Relaxed structures: amorphous Si54La35Ti11 oxide

A learned potential made each cell by melting and quenching, and DFT then relaxed it at 0 K.

A cell of the glass, with its volume free (La12O64Si19Ti4), relaxed in r2SCAN+rVV10:
99
Lattice="11.1464 0 0 0 11.1464 0 0 0 11.1464" pbc="T T T"
La 2.806 5.509 0.139
O 5.827 7.313 0.207
O 3.785 0.514 0.345
O 2.081 9.657 0.282
La 9.775 6.592 0.406
La 9.327 10.892 0.973
Si 9.556 3.438 1.231
O 0.887 6.288 1.216
Si 2.641 10.9 1.187
Si 6.752 2.138 1.273
O 11.003 2.717 1.449
O 1.254 0.596 1.498
O 6.735 0.513 1.633
O 8.361 2.384 1.614
O 6.247 5.144 1.592
Si 6.387 6.767 1.682
O 7.841 7.295 2.025
O 5.765 2.781 2.415
O 9.519 4.634 2.361
Si 0.806 1.828 2.456
O 3.775 4.612 2.518
O 5.857 9.576 2.608
O 3.188 10.311 2.578
Si 5.347 4.364 2.731
Si 0.65 6.922 2.678
O 10.396 7.712 2.701
O 5.196 7.18 2.75
O 1.861 7.898 3.02
O 8.389 10.263 3.113
Si 6.869 10.796 3.074
O 2.004 2.521 3.237
O 10.883 1.211 3.548
O 0.441 5.558 3.662
Si 5.415 8.447 3.733
Si 10.106 4.861 3.852
Ti 2.41 9.268 4.098
O 5.874 4.782 4.228
La 4.05 1.021 4.301
O 6.272 0.333 4.37
La 8.809 8.229 4.423
O 9.074 5.798 4.637
O 4.143 8.953 4.621
O 10.311 3.485 4.698
O 1.979 10.893 4.721
La 2.539 4.362 4.786
O 6.571 8.32 4.83
Si 10.625 1.902 4.994
O 2.407 6.46 5.286
O 4.44 3.018 5.452
O 9.45 1.049 5.659
O 1.219 8.694 5.72
O 0.753 1.916 6.032
Ti 5.761 4.196 5.988
Si 1.286 7.127 6.195
O 4.083 0.197 6.429
O 10.964 6.462 6.386
O 7.535 4.468 6.575
Ti 8.989 5.668 6.585
O 8.169 10.078 6.733
O 8.391 7.276 6.879
La 5.636 9.743 6.948
Si 8.807 0.39 7.004
O 4.665 5.349 6.976
La 2.001 10.737 7.034
O 1.31 4.24 7.132
Si 1.117 2.709 7.493
O 3.542 8.877 7.66
O 7.927 1.454 7.775
O 1.814 6.895 7.781
O 2.337 1.822 8.046
O 10.114 11.107 8.026
O 5.673 3.325 8.058
O 9.718 4.809 8.066
O 10.984 2.387 8.482
Si 4.865 4.697 8.474
Ti 0.246 5.668 8.492
Si 2.67 7.992 8.665
La 8.917 8.727 8.796
La 8.04 3.336 9.042
O 6.27 8.318 8.958
O 1.432 9.077 8.995
O 5.355 10.949 9.042
Si 10.589 1.011 9.24
O 5.943 5.586 9.308
O 10.565 7.093 9.251
La 4.338 1.745 9.359
O 3.71 4.248 9.485
Si 6.484 6.998 9.849
O 0.738 0.213 9.856
O 0.981 5.011 9.933
O 8.058 6.806 10.038
O 3.313 7.335 9.954
O 9.466 1.32 10.318
Si 0.893 9.783 10.347
O 7.938 9.836 10.784
O 6.389 2.403 10.89
O 10.616 9.279 10.88
La 5.672 9.886 10.946
O 9.286 4.214 11.018

A cell of the glass, with its volume free (La12O64Si19Ti4), relaxed in r2SCAN+rVV10:
99
Lattice="11.0976 0 0 0 11.0976 0 0 0 11.0976" pbc="T T T"
O 6.457 5.352 0.112
La 0.813 3.515 0.26
O 7.519 9.451 0.276
O 4.541 1.413 0.359
O 9.631 2.822 0.712
O 3.97 10.056 0.782
O 1.415 5.88 0.894
O 4.151 6.4 0.923
Si 9.52 1.272 1.112
La 6.283 11.046 1.236
Ti 3.179 0.541 1.454
Ti 4.918 4.758 1.484
O 2.189 2.054 1.601
La 8.267 4.89 1.729
La 2.933 8.281 1.839
O 8.224 0.971 2.005
O 6.324 3.417 2.006
O 10.745 1.046 2.212
O 5.607 8.417 2.244
O 10.452 9.399 2.204
O 1.705 10.495 2.203
Si 0.87 5.822 2.423
O 0.667 4.216 2.626
O 10.462 6.496 2.62
O 8.011 7.268 2.618
Si 0.201 10.697 2.734
O 6.011 5.785 2.861
O 4.231 0.511 3.019
O 4.142 4.029 2.972
Si 6.433 7.341 3.116
Ti 9.695 8.088 3.211
O 1.878 6.633 3.433
La 2.254 3.01 3.925
Ti 6.09 3.651 3.89
O 7.862 4.044 4.002
La 9.138 2.069 4.207
O 8.487 9.175 4.206
O 3.308 9.382 4.248
O 10.925 10.896 4.334
Si 3.596 10.967 4.417
O 6.465 1.884 4.651
O 6.156 7.651 4.668
O 10.924 8.316 4.739
O 2.373 0.831 4.834
O 10.958 3.28 5.021
O 5.182 4.095 5.541
Si 10.981 9.764 5.544
La 2.26 7.735 5.607
O 4.639 0.236 5.674
Si 8.201 9.543 5.726
O 7.157 10.743 5.789
Si 6.123 0.877 5.886
O 8.873 1.643 6.334
O 3.487 6.022 6.31
Si 6.191 7.649 6.258
Si 0.502 3.69 6.437
O 1.194 9.834 6.425
O 1.969 3.059 6.477
O 9.616 9.914 6.454
O 0.549 5.354 6.643
Si 4.758 5.147 6.697
O 7.607 8.356 6.69
O 6.181 6.134 6.832
O 4.914 8.484 6.779
O 6.15 1.428 7.431
La 2.495 0.813 7.485
Si 9.422 2.105 7.733
O 10.621 3.177 7.672
Si 0.313 5.894 8.155
O 4.741 4.715 8.261
O 0.995 7.434 8.305
O 3.453 10.018 8.278
O 9.815 6.078 8.405
Si 4.65 8.983 8.354
O 9.921 0.776 8.545
O 8.133 2.755 8.565
Si 6.803 1.771 8.886
La 6.939 4.973 9.007
O 6.057 9.439 8.992
O 3.479 2.086 9.075
O 4.386 7.603 9.201
O 1.008 4.966 9.261
La 8.289 9.732 9.299
O 0.42 10.031 9.301
O 7.892 7.205 9.605
Si 0.743 8.461 9.646
O 5.907 2.833 9.733
Si 10.957 0.398 9.771
O 7.214 0.624 9.885
La 3.024 5.952 9.937
Si 9.399 6.674 9.892
O 0.962 1.488 9.976
O 10.32 8.001 10.145
Si 4.357 2.543 10.298
O 1.914 8.199 10.664
O 9.469 5.485 10.929
O 9.892 0.196 11.011
La 5.984 7.792 11.031
O 3.885 3.918 11.066

A cell of the glass, with its volume free (La12O64Si19Ti4), relaxed in r2SCAN+rVV10:
99
Lattice="11.1394 0 0 0 11.1394 0 0 0 11.1394" pbc="T T T"
La 2.672 0.058 0.143
O 8.577 5.887 0.265
Si 7.107 6.61 0.47
O 6.071 5.354 0.708
Si 10.101 6.15 0.816
O 3.867 8.84 1.048
Si 3.093 7.385 1.115
O 9.409 10.583 1.112
O 1.964 2.044 1.279
Ti 2.188 3.702 1.298
O 8.81 2.746 1.42
O 3.989 3.936 1.393
O 10.616 4.714 1.437
O 6.959 7.594 1.756
Si 4.994 5.095 1.875
O 10.006 7.284 1.937
O 1.721 7.393 1.958
La 7.83 0.735 2.243
O 4.059 6.453 2.177
Si 9.55 3.82 2.362
La 11.102 9.303 2.411
O 1.926 10.593 2.37
O 3.964 0.979 3.005
O 1.686 4.121 3.154
La 5.149 8.712 3.154
O 8.584 4.722 3.263
O 5.694 4.77 3.288
Si 2.497 0.492 3.44
O 6.128 10.711 3.435
O 10.442 3.058 3.543
La 8.436 7.007 3.781
O 1.357 1.527 3.892
Si 0.844 3.021 4.031
O 9.17 9.385 4.027
O 6.49 2.075 4.19
La 1.883 6.401 4.171
O 8.86 0.806 4.447
Ti 5.235 0.91 4.464
O 5.946 7.06 4.532
O 0.928 8.71 4.522
O 10.76 6.394 4.652
Si 5.769 5.474 4.763
O 3.392 8.202 4.756
O 2.731 10.789 4.852
Si 2.258 9.266 5.206
Si 8.912 10.497 5.191
O 3.923 2.16 5.359
La 8.282 3.028 5.519
O 4.367 4.922 5.486
O 0.999 3.386 5.602
O 7.041 5.09 5.669
O 7.532 10.161 5.997
O 8.741 7.218 6.128
Si 4.305 3.444 6.248
O 5.129 11.014 6.207
Ti 10.323 6.463 6.389
O 9.993 10.542 6.422
O 10.039 4.586 6.581
O 1.163 5.73 6.831
O 2.016 9.443 6.802
O 5.789 3.092 6.916
Si 0.482 4.227 6.88
Si 6.337 10.303 7.066
La 2.823 0.876 7.33
O 0.663 0.979 7.345
O 9.269 1.904 7.323
O 3.239 3.465 7.445
Si 10.251 0.612 7.501
O 6.07 8.847 7.75
La 7.328 6.591 7.898
O 3.348 7.62 8.183
O 6.648 0.198 8.324
Si 2.193 8.741 8.252
O 0.72 3.655 8.367
Si 6.077 3.694 8.438
O 9.804 6.628 8.36
O 7.641 4.129 8.519
O 5.255 5.077 8.613
O 0.79 8.08 8.728
La 2.911 5.423 8.831
O 9.881 0.186 9.059
O 2.777 9.947 9.156
O 5.78 2.431 9.447
O 2.294 1.701 9.535
Si 10.598 7.486 9.459
Si 1.157 2.822 9.747
Si 6.168 0.838 9.76
La 4.857 8.661 9.825
La 8.868 2.569 9.907
O 9.606 8.624 10.033
O 6.734 7.295 10.185
O 4.962 11.094 10.36
O 10.978 2.319 10.468
O 1.833 4.079 10.611
Ti 10.102 10.3 10.596
O 11.065 6.521 10.695
O 7.412 0.928 10.793
O 3.25 6.778 10.786
O 0.612 10.004 11.123

A cell of the glass, with its volume free (La12O64Si19Ti4), relaxed in r2SCAN+rVV10:
99
Lattice="11.1387 0 0 0 11.1387 0 0 0 11.1387" pbc="T T T"
O 10.238 1.855 0.006
O 4.816 6.273 0.077
O 0.298 9.923 0.257
O 9.091 7.831 0.382
Si 3.806 1.244 0.527
La 1.454 7.918 0.711
Si 8.51 6.377 0.818
Si 6.774 1.195 0.991
O 2.575 4.93 1.048
O 3.915 8.932 1.21
O 2.581 0.93 1.478
O 5.183 1.193 1.465
Si 5.531 6.044 1.521
O 7.032 6.627 1.474
La 9.461 9.914 1.63
O 7.287 2.608 1.672
O 7.424 0.043 1.906
La 9.67 3.267 1.861
O 9.479 5.657 1.891
O 5.586 4.496 1.964
Si 1.682 4.927 2.409
O 0.764 3.583 2.489
O 0.876 6.306 2.5
O 4.651 6.823 2.616
Si 4.263 8.4 2.69
Si 6.581 3.575 2.847
O 0.319 8.964 2.77
La 1.661 1.42 3.395
O 8.414 8.433 3.406
O 10.424 1.401 3.544
O 7.921 4.167 3.517
O 2.86 8.445 3.547
O 5.53 9.073 3.501
O 2.693 4.867 3.659
La 5.971 0.399 3.933
O 5.798 2.77 4.006
Si 1.344 8.858 4.003
La 10.166 6.474 4.061
Ti 7.076 8.417 4.548
O 3.741 0.347 4.558
O 8.075 1.388 4.654
O 1.493 10.339 4.739
Si 9.663 1.252 5.007
O 0.755 7.862 5.133
O 2.489 2.856 5.17
Si 2.273 4.519 5.181
O 6.626 6.772 5.251
O 0.674 4.72 5.557
O 6.782 9.934 5.717
Si 2.859 10.708 5.671
La 7.46 3.281 5.834
O 8.841 5.266 5.781
O 10.016 11.074 5.82
O 8.728 7.843 5.925
O 9.942 2.602 5.997
O 3.282 5.24 6.159
Si 7.907 6.485 6.278
O 3.387 9.413 6.386
O 2.287 0.721 6.695
Si 2.76 2.284 6.704
La 10.491 9.146 6.936
La 2.869 7.273 6.959
O 4.29 2.46 7.089
Ti 11.09 3.687 7.174
O 7.172 0.995 7.27
Si 6.892 10.501 7.266
O 1.684 3.176 7.536
O 7.348 6.121 7.741
O 0.796 7.339 7.844
O 8.186 9.811 8.022
O 10.609 5.093 8.226
O 5.568 10.435 8.186
O 7.824 3.337 8.389
O 10.728 2.405 8.681
O 4.367 7.032 8.771
O 9.609 7.51 8.81
O 10.932 10.406 8.821
La 5.405 1.818 8.896
Si 10.967 6.579 8.906
La 8.949 0.866 9.046
Ti 7.522 4.908 9.096
O 5.711 4.629 9.379
O 3.154 4.91 9.652
Si 4.556 5.743 9.696
Ti 8.408 8.678 9.786
O 2.19 9.364 9.786
O 1.369 0.875 10.043
O 6.776 8.188 9.992
La 4.632 9.195 9.987
Si 0.949 10.406 9.97
Si 0.342 2.136 10.114
O 4.214 0.378 10.378
O 0.466 6.515 10.371
O 7.038 1.322 10.565
O 1.148 3.444 10.599
O 8.686 10.265 10.622
O 8.337 5.299 10.716
Si 2.624 3.995 10.867
O 3.713 2.781 11.026

A cell of the glass, with its volume free (La14O65Si19Ti3), relaxed in r2SCAN+rVV10:
101
Lattice="11.2493 0 0 0 11.2493 0 0 0 11.2493" pbc="T T T"
O 4.804 1.16 0.259
La 4.971 6.12 0.284
O 11.117 6.716 0.949
O 9.706 9.638 0.877
Si 10.306 11.146 0.925
O 9.399 4.098 0.966
Si 7.813 4.026 1.062
Ti 3.366 8.948 1.058
Si 2.37 3.747 1.275
O 9.168 0.983 1.431
La 8.677 7.63 1.436
O 2.685 2.181 1.528
O 7.134 5.478 1.502
Si 3.868 1.062 1.589
O 3.508 4.837 1.575
La 6.934 0.521 1.696
O 1.727 8.735 1.759
O 3.229 10.825 1.807
O 4.099 7.614 1.929
O 0.238 0.238 1.972
O 1.086 4.156 2.165
O 7.375 3.029 2.284
La 10.589 2.684 2.481
La 1.751 6.533 2.681
O 7.312 9.323 2.652
O 4.936 1.357 2.777
La 1.486 10.209 3.494
O 8.74 6.814 3.605
O 0.038 8.028 3.644
La 7.276 4.884 3.943
O 5.023 9.467 4.022
Si 6.679 9.685 4.097
O 6.997 0.058 4.267
O 2.774 0.864 4.515
O 9.41 3.477 4.52
O 0.185 1.599 4.601
O 5.007 6.762 4.565
Ti 10.068 7.406 4.671
O 2.711 8.201 4.651
O 5.202 4.114 4.756
O 2.735 5.378 4.761
O 11.03 5.632 4.864
Si 4.309 8.278 4.907
La 5.007 1.583 5.019
Si 4.289 5.389 5.15
O 7.102 8.871 5.435
O 9.775 9.378 5.389
Si 1.536 1.313 5.47
Si 9.938 4.618 5.537
La 9.235 0.653 5.59
O 8.605 5.475 5.927
O 7.308 2.02 6.27
O 2.145 2.602 6.346
O 1.171 0.073 6.422
O 4.665 8.612 6.464
La 1.638 6.369 6.651
O 10.608 7.396 6.711
O 4.305 5.596 6.798
Si 9.905 8.865 6.922
O 10.554 4.201 7.03
O 5.379 0.479 7.212
Ti 6.364 8.577 7.175
Si 6.894 1.005 7.466
O 10.164 1.615 7.543
O 6.463 6.894 7.637
O 8.017 11.109 7.553
O 4.395 3.281 7.671
O 8.499 8.473 7.68
Si 2.819 2.927 7.786
O 10.63 9.866 7.919
Si 4.948 4.813 8.09
Si 10.182 3.06 8.161
La 8.516 6.175 8.195
O 2.324 7.718 8.176
O 2.043 4.307 8.3
O 6.558 4.402 8.324
La 0.779 0.303 8.701
O 2.688 1.71 8.813
O 8.815 3.583 8.883
O 6.036 9.379 8.922
O 6.798 1.779 8.967
O 0.061 3.089 9.333
Si 7.259 3.286 9.298
La 4.46 0.182 9.444
O 4.436 5.333 9.482
O 2.495 10.053 9.519
Si 2.181 8.444 9.587
Si 1.114 4.298 9.669
O 0.341 5.716 9.68
La 9.054 9.804 9.699
O 0.609 8.309 10.089
O 9.503 7.27 10.171
O 10.591 0.188 10.577
Si 11.057 6.993 10.634
Si 6.196 9.224 10.554
O 3.073 7.751 10.772
O 7.057 3.644 10.858
O 1.959 3.893 10.938
O 7.182 10.479 10.924
O 6.79 7.799 10.994
O 4.8 9.674 11.19

A cell of the glass, with its volume free (La12O64Si19Ti4), relaxed in r2SCAN+rVV10:
99
Lattice="11.2002 0 0 0 11.2002 0 0 0 11.2002" pbc="T T T"
O 1.953 5.543 0.027
La 4.128 9.93 0.089
La 8.043 9.227 0.472
Ti 2.064 1.076 0.658
O 1.632 10.529 0.69
O 8.477 2.176 0.83
O 4.363 4.119 0.948
O 6.278 10.79 1.104
O 10.883 6.682 1.164
La 0.584 3.879 1.315
O 10.321 10.709 1.599
O 5.242 1.929 1.749
La 2.121 7.141 1.705
O 8.21 6.992 1.842
O 2.641 2.311 1.974
Si 4.074 3.094 2.117
O 9.614 4.634 2.109
Si 9.629 6.247 2.107
O 3.904 8.652 2.237
Si 5.887 0.547 2.35
O 2.028 5.001 2.664
La 8.661 2.725 3.083
O 8.483 9.558 3.052
Si 9.982 10.146 3.054
O 4.586 11.039 3.069
O 11.141 2.269 3.181
O 7.03 0.907 3.422
O 11.075 9.055 3.55
Si 4.404 9.466 3.546
O 4.374 3.546 3.653
O 9.95 6.695 3.684
O 7.064 4.393 3.773
La 7.196 7.046 3.967
O 1.46 7.155 4.038
O 5.861 8.958 4.041
O 10.097 0.16 4.209
O 1.636 0.308 4.232
Si 0.252 1.171 4.309
Si 11.164 7.616 4.3
Si 5.592 4.368 4.414
O 5.095 5.89 4.575
O 3.294 9.549 4.745
La 2.341 5.13 4.866
La 7.452 10.514 5.19
Si 2.473 10.764 5.432
O 0.26 4.501 5.485
O 8.382 8.378 5.674
O 0.359 1.816 5.811
O 9.227 2.962 5.873
O 5.632 3.55 5.863
O 10.917 7.644 5.897
Si 10.79 3.249 6.189
O 3.449 0.529 6.334
O 2.91 3.391 6.502
O 1.386 10.278 6.537
O 6.723 0.997 6.616
Si 9.634 8.246 6.666
O 5.607 9.894 6.697
Si 4.414 3.574 6.989
Ti 5.137 0.354 7.239
O 10.178 9.639 7.346
O 4.606 5.095 7.561
La 7.606 2.938 7.661
O 0.047 3.22 7.834
Si 0.519 9.895 7.847
O 9.234 7.221 7.869
O 4.764 2.32 7.988
O 3.882 8.288 8.249
La 2.049 1.864 8.317
O 9.133 4.634 8.358
O 6.458 6.819 8.389
O 1.12 8.467 8.394
O 7.511 9.073 8.434
Ti 5.59 9.095 8.544
Si 5.497 5.568 8.847
O 2.125 6.246 8.802
Si 7.898 7.543 8.793
O 4.961 10.822 8.943
Si 2.539 7.845 8.996
O 0.638 11.019 9.005
Si 10.212 3.705 9.059
O 6.4 4.321 9.266
O 9.502 2.301 9.462
O 2.883 3.686 9.526
O 7.132 1.588 9.752
Si 2.85 5.24 9.936
La 10.821 6.76 9.935
O 4.386 5.879 9.995
O 10.979 4.42 10.255
O 8.445 7.274 10.266
O 5.811 8.761 10.358
La 5.198 2.672 10.495
O 9.164 0.006 10.573
O 3.328 1.054 10.567
Si 8.537 1.521 10.568
O 2.583 8.204 10.574
O 10.606 9.024 10.698
Ti 11.008 10.679 10.998
O 0.609 1.678 11.109
